Relaxed surfaces of ZnHfO3 (R-3)

Miller indices refer to the conventional cell with roughly a = 5.3 Å, c = 14.2 Å. A slab's termination, or an adsorbate's site, needn't be the most stable one. Unless it was free, the lattice is the bulk crystal's, which may come from another functional.

A (0001) slab (6 Hf, 18 O and 6 Zn atoms), relaxed in r2SCAN:
30
Lattice="5.3341 0 0 -2.6671 4.6195 0 0 0 28.2279" pbc="T T F"
Zn 0 0 8.098
O 1.866 0.079 8.309
O 4.333 1.577 8.309
O 1.802 2.964 8.309
Hf 0 3.08 9.191
Hf 2.667 1.54 9.615
O 0.854 1.675 10.57
O -1.643 3.043 10.57
O 0.79 4.521 10.57
Zn 0 0 11.408
Zn 0 3.08 12.192
O 1.607 0.015 12.983
O 4.517 1.384 12.983
O 1.877 3.22 12.983
Hf 2.667 1.54 13.791
Hf 0 0 14.437
O 3.484 0.156 15.245
O 1.06 1.524 15.245
O 3.457 2.939 15.245
Zn 0 3.08 16.036
Zn 2.667 1.54 16.819
O -0.79 1.638 17.658
O 1.643 3.117 17.658
O -0.854 4.484 17.658
Hf 0 0 18.613
Hf 0 3.08 19.037
O 0.801 1.461 19.919
O -1.802 3.195 19.919
O 1.001 4.583 19.919
Zn 2.667 1.54 20.13
